Relaxed point defects in Hf32O15N32 (P1)

Each is one defect in a periodic cell, named by the atoms that it adds and removes. Nearby atoms may have rearranged, and its site needn't be the most stable one. Unless it was free, the lattice is the bulk crystal's, which may come from another functional.

One N vacancy (Hf32N31O15, net moment 1 μB), relaxed in r2SCAN:
78
Lattice="-0.0071 10.0113 -0.0012 -0.0029 -0.0012 10.0472 10.0625 -0.0095 20.0916" pbc="T T T"
Hf -0.004 7.509 0.418
Hf 0.317 5.01 2.505
N 1.278 1.103 3.528
O 1.027 6.599 3.775
N 1.483 3.851 3.921
Hf -0.008 7.502 5.44
N 1.517 8.831 6.146
O 1.012 1.583 6.273
N 1.226 6.079 6.529
Hf 0.307 -0.002 7.543
Hf 2.508 2.495 7.526
Hf 2.51 7.51 7.529
N 1.218 3.92 8.514
N 3.791 8.944 8.539
O 1.032 8.424 8.822
N 1.542 1.17 8.944
O 3.978 3.408 8.851
N 3.494 6.176 8.918
Hf -0.003 2.505 9.63
Hf 2.476 4.752 9.978
Hf 2.52 9.759 10.064
Hf 5.039 2.465 10.465
N 1.523 6.175 11.139
N 3.504 1.226 11.233
O 1.121 3.439 11.271
O 3.98 8.425 11.267
N 1.23 8.938 11.56
Hf 2.52 7.504 12.536
Hf 2.495 2.499 12.631
Hf 5.315 4.965 12.641
Hf 4.763 9.99 12.557
N 3.783 6.08 13.536
N 6.271 8.899 13.563
O 6.149 3.394 13.874
N 6.544 6.133 13.941
N 3.499 8.83 13.949
Hf 5.022 7.501 14.642
Hf 2.521 0.233 15.076
Hf 2.517 5.252 15.06
Hf 7.533 9.739 15.07
Hf 4.998 2.51 15.435
N 6.57 1.166 16.192
N 3.486 3.836 16.213
O 3.999 6.59 16.296
O 6.048 8.413 16.297
N 3.798 1.083 16.525
N 6.248 3.915 16.578
Hf 5.338 0 17.565
Hf 7.522 2.499 17.575
Hf 4.713 4.99 17.581
Hf 7.539 7.504 17.578
N 8.834 1.085 18.586
N 6.255 6.085 18.589
O 6.041 1.592 18.857
O 9.022 6.601 18.857
N 8.517 3.835 19.001
N 6.557 8.845 18.967
Hf 5.025 7.501 19.674
Hf 7.558 0.254 20.084
Hf 7.507 5.263 20.111
N 6.453 3.841 21.23
N 8.532 8.842 21.214
O 9.065 1.599 21.337
O 6.053 6.609 21.333
N 6.285 1.062 21.583
N 8.82 6.074 21.595
Hf 7.548 2.475 22.619
Hf 7.537 7.485 22.594
Hf 9.756 9.994 22.601
N 8.831 3.911 23.587
O 9.037 8.409 23.876
N 8.544 1.154 23.996
Hf 10.053 2.5 24.707
Hf 7.549 4.704 25.114
N 8.516 6.166 26.228
O 9.017 3.41 26.351
N 8.819 8.921 26.625
Hf 9.728 5.009 27.629
